Relaxed structures: Pnma NdRhO3(001) on P4mm BaTiO3(110)

1 cell of NdRhO3(001) on 2 of BaTiO3(110), with [100] along [1-10]; the film is strained by +4.0% and −3.4% in the plane and +0.5% along its normal. The learned potential PET-MAD placed the film on the substrate, for up to three pairs of terminations. DFT then relaxed up to 6 Å on each side of the interface, with the rest of the substrate held and the rest of the film rigid, and the same atoms of each slab alone.

The interface (14 Ba, 18 Nd, 96 O, 18 Rh and 14 Ti atoms), relaxed in r2SCAN+rVV10:
160
Lattice="0 5.6231 0 -8.0758 0 0 0 0 57.6" pbc="T T F"
O -6.103 1.396 7.059
O -2.065 1.396 7.059
Ba -4.04 5.618 8.08
Ba -0.002 5.618 8.08
O -4.111 2.929 8.242
O -0.073 2.929 8.242
Ti -6.017 2.592 8.323
Ti -1.979 2.592 8.323
O -6.12 4.353 9.566
O -2.082 4.353 9.566
O -6.091 1.456 9.73
O -2.053 1.456 9.73
Ti -5.972 5.542 11.036
Ti -1.935 5.542 11.036
O -4.129 5.612 11.034
O -0.091 5.612 11.034
Ba -8.06 2.79 11.079
Ba -4.022 2.79 11.079
O -6.101 1.406 12.461
O -2.063 1.406 12.461
O -6.101 4.217 12.461
O -2.063 4.217 12.461
Ba -8.063 0 13.867
Ba -4.025 0 13.867
Ti -5.989 2.812 13.867
O -4.123 2.812 13.867
Ti -1.951 2.812 13.867
O -0.085 2.812 13.867
O -6.101 1.406 15.273
O -2.063 1.406 15.273
O -6.101 4.217 15.273
O -2.063 4.217 15.273
Ti -5.989 0 16.679
O -4.123 0 16.679
Ti -1.951 0 16.679
O -0.085 0 16.679
Ba -8.063 2.812 16.679
Ba -4.025 2.812 16.679
O -6.101 1.406 18.084
O -2.063 1.406 18.084
O -6.101 4.217 18.084
O -2.063 4.217 18.084
Ba -8.063 0 19.49
Ba -4.025 0 19.49
Ti -5.989 2.812 19.49
O -4.123 2.812 19.49
Ti -1.951 2.812 19.49
O -0.085 2.812 19.49
O -6.109 1.404 20.886
O -2.06 1.404 20.886
O -6.109 4.215 20.903
O -2.06 4.216 20.905
Ti -5.969 0.005 22.303
O -4.125 0.001 22.268
Ti -1.95 0.004 22.302
O -0.096 0.002 22.33
Ba -8.061 2.811 22.292
Ba -4.03 2.823 22.304
O -6.046 1.43 23.674
O -2.107 1.432 23.669
O -6.052 4.241 23.744
O -2.102 4.242 23.742
O -0.053 2.809 25.022
Ba -4.039 0.035 25.087
Ti -6.059 2.784 25.139
Ti -1.954 2.781 25.119
Ba -0.007 5.557 25.101
O -4.112 2.843 25.349
O -6.286 1.382 26.383
O -1.869 1.377 26.378
O -6.313 4.004 26.682
O -1.845 4.005 26.679
O -4.068 5.446 27.625
Nd -0.027 2.608 27.725
Rh -6.088 0.05 27.897
Rh -2.049 0.05 27.895
Nd -4.057 3.127 27.862
O -0.03 0.282 28.332
O -5.639 1.733 28.929
O -2.482 1.738 28.93
O -5.704 4.537 29.538
O -2.416 4.539 29.542
O -0.024 2.978 30.009
Nd -4.06 0.373 30.423
Rh -6.092 2.832 30.566
Rh -2.033 2.832 30.575
Nd -0.03 5.286 30.653
O -4.063 2.697 31.096
O -6.535 1.131 31.594
O -1.59 1.129 31.595
O -6.526 3.944 32.219
O -1.578 3.957 32.216
O -4.066 5.574 32.731
Nd -0.017 2.46 33.139
Rh -6.099 0.022 33.251
Rh -2.059 0.024 33.252
Nd -4.105 3.206 33.363
O -0.056 0.086 33.773
O -2.466 1.777 34.24
O -5.704 1.714 34.275
O -5.708 4.527 34.913
O -2.471 4.584 34.946
O -0.057 2.894 35.413
Nd -4.105 0.395 35.825
Rh -6.097 2.835 35.934
Rh -2.06 2.833 35.935
Nd -0.017 5.269 36.043
O -4.066 2.763 36.456
O -1.645 1.083 36.925
O -6.491 1.144 36.962
O -1.643 3.899 37.628
O -6.489 3.956 37.593
O -4.066 5.574 38.098
Nd -0.017 2.46 38.507
Rh -6.099 0.022 38.618
Rh -2.059 0.024 38.619
Nd -4.105 3.206 38.73
O -0.056 0.086 39.141
O -5.704 1.714 39.643
O -2.466 1.777 39.607
O -5.708 4.527 40.281
O -2.471 4.584 40.313
O -0.057 2.894 40.781
Nd -4.105 0.395 41.192
Rh -6.097 2.835 41.301
Rh -2.06 2.833 41.302
Nd -0.017 5.269 41.411
O -4.066 2.763 41.824
O -6.491 1.144 42.329
O -1.645 1.083 42.293
O -1.643 3.899 42.995
O -6.489 3.956 42.961
O -4.066 5.574 43.465
Nd -0.017 2.46 43.874
Rh -6.099 0.022 43.986
Rh -2.059 0.024 43.987
Nd -4.105 3.206 44.097
O -0.056 0.086 44.508
O -5.704 1.714 45.01
O -2.466 1.777 44.975
O -5.707 4.538 45.659
O -2.485 4.549 45.665
O -0.049 2.891 46.197
Nd -4.099 0.32 46.685
Rh -6.113 2.84 46.73
Rh -2.059 2.841 46.719
Nd -0.053 5.249 46.838
O -4.088 2.744 47.239
O -1.818 1.048 47.58
O -6.441 1.09 47.631
O -6.482 3.983 48.411
O -1.639 3.966 48.415
O -4.055 5.485 49.161
Rh -6.09 0.232 49.361
Rh -2.001 0.233 49.36
Nd -4.038 3.019 49.545
Nd -0.002 2.636 49.673
O -0.017 0.217 49.826
O -5.899 1.911 50.393
O -2.179 1.91 50.391

The strained slab of Pnma NdRhO3(001) alone (18 Nd, 54 O and 18 Rh atoms), relaxed in r2SCAN+rVV10:
90
Lattice="0 5.6231 0 -8.0758 0 0 0 0 38.4" pbc="T T F"
O -6.048 3.694 7.526
O -1.673 3.65 7.585
O -3.924 5.435 7.985
Nd -3.867 3.04 8.296
Nd -7.874 2.6 8.36
Rh -5.881 5.405 8.521
Rh -1.937 5.383 8.585
O -7.986 0.182 8.79
O -5.534 1.671 9.489
O -2.45 1.562 9.558
O -2.654 4.381 10.104
O -5.847 4.646 10.318
O -0.013 2.979 10.599
Nd -4.058 0.41 11.026
Rh -6.044 2.825 11.131
Rh -2.039 2.792 11.141
Nd -0.005 5.311 11.213
O -4.046 2.696 11.716
O -1.575 1.125 12.195
O -6.537 1.156 12.202
O -6.511 3.929 12.808
O -1.567 3.974 12.766
O -4.062 5.577 13.326
Nd -0.012 2.462 13.735
Rh -6.094 0.025 13.847
Rh -2.055 0.027 13.848
Nd -4.101 3.209 13.958
O -0.052 0.089 14.369
O -2.462 1.78 14.836
O -5.699 1.717 14.871
O -5.704 4.53 15.509
O -2.466 4.587 15.541
O -0.053 2.897 16.009
Nd -4.101 0.398 16.42
Rh -6.093 2.838 16.529
Rh -2.056 2.836 16.531
Nd -0.013 5.272 16.639
O -4.061 2.765 17.052
O -1.641 1.086 17.521
O -6.487 1.147 17.558
O -1.638 3.902 18.224
O -6.485 3.959 18.189
O -4.062 5.577 18.694
Nd -0.012 2.462 19.102
Rh -6.094 0.025 19.214
Rh -2.055 0.027 19.215
Nd -4.101 3.209 19.326
O -0.052 0.089 19.736
O -5.699 1.717 20.238
O -2.462 1.78 20.203
O -5.704 4.53 20.877
O -2.466 4.587 20.909
O -0.053 2.897 21.376
Nd -4.101 0.398 21.788
Rh -6.093 2.838 21.897
Rh -2.056 2.836 21.898
Nd -0.013 5.272 22.006
O -4.061 2.765 22.419
O -6.487 1.147 22.925
O -1.641 1.086 22.889
O -1.638 3.902 23.591
O -6.485 3.959 23.556
O -4.062 5.577 24.061
Nd -0.012 2.462 24.47
Rh -6.094 0.025 24.581
Rh -2.055 0.027 24.582
Nd -4.101 3.209 24.693
O -0.052 0.089 25.104
O -5.699 1.717 25.606
O -2.462 1.78 25.57
O -5.703 4.541 26.255
O -2.481 4.551 26.261
O -0.044 2.894 26.793
Nd -4.095 0.322 27.281
Rh -6.109 2.842 27.325
Rh -2.054 2.844 27.315
Nd -0.049 5.252 27.434
O -4.083 2.747 27.834
O -6.437 1.092 28.226
O -1.813 1.051 28.175
O -6.478 3.986 29.007
O -1.635 3.969 29.011
O -4.051 5.488 29.756
Rh -6.086 0.235 29.957
Rh -1.997 0.236 29.956
Nd -4.034 3.021 30.141
Nd -8.073 2.638 30.268
O -0.013 0.219 30.421
O -5.894 1.914 30.988
O -2.175 1.913 30.987
